Relaxed crystal structures

Ca2YNbO6 (P21/c), relaxed in PBE:
{"group": "P2_1/n", "cell": {"a": 5.62, "b": 5.848, "c": 8.109, "beta": 90.15}, "sites": [["Ca", "4e", 0.9855, 0.0527, 0.2463], ["Y", "2c", 0, 0.5, 0], ["Nb", "2b", 0.5, 0, 0], ["O", "4e", 0.1126, 0.4515, 0.2665], ["O", "4e", 0.6791, 0.2853, 0.066], ["O", "4e", 0.2108, 0.1838, 0.9456]]}

Sr3Nb2O8 (R-3m), relaxed in PBE:
{"group": "R-3m", "cell": {"a": 6.019, "c": 20.083}, "sites": [["Sr", "3a", 0, 0, 0], ["Sr", "6c", 0, 0, 0.1935], ["Nb", "6c", 0, 0, 0.4038], ["O", "6c", 0, 0, 0.3126], ["O", "18h", 0.8305, 0.1695, 0.4335]]}

LiBaNbO4 (Cc), relaxed in PBE:
{"group": "Cc", "cell": {"a": 5.658, "b": 9.113, "c": 9.146, "beta": 90.37}, "sites": [["Ba", "4a", 0.53, 0.4984, 0.5], ["Li", "4a", 0.0318, 0.347, 0.6564], ["Nb", "4a", 0.0322, 0.3151, 0.2633], ["O", "4a", 0.1597, 0.3215, 0.4512], ["O", "4a", 0.273, 0.2969, 0.1278], ["O", "4a", 0.8428, 0.4786, 0.2263], ["O", "4a", 0.8482, 0.1459, 0.2533]]}

LiBaNbO4 (I-4), relaxed in PBE:
{"group": "I-4", "cell": {"a": 5.676, "c": 7.381}, "sites": [["Nb", "2a", 0, 0, 0], ["Ba", "2b", 0, 0, 0.5], ["Li", "2c", 0, 0.5, 0.25], ["O", "8g", 0.1505, 0.2219, 0.145]]}

LiSrNbO4 (I-4), relaxed in PBE:
{"group": "I-4", "cell": {"a": 5.497, "c": 6.999}, "sites": [["Nb", "2a", 0, 0, 0], ["Sr", "2b", 0, 0, 0.5], ["Li", "2c", 0, 0.5, 0.25], ["O", "8g", 0.1719, 0.2193, 0.1511]]}

NaBaNbO4 (I-4), relaxed in PBE:
{"group": "I-4", "cell": {"a": 5.98, "c": 7.163}, "sites": [["Nb", "2a", 0, 0, 0], ["Ba", "2b", 0, 0, 0.5], ["Na", "2c", 0, 0.5, 0.25], ["O", "8g", 0.1679, 0.1894, 0.1517]]}
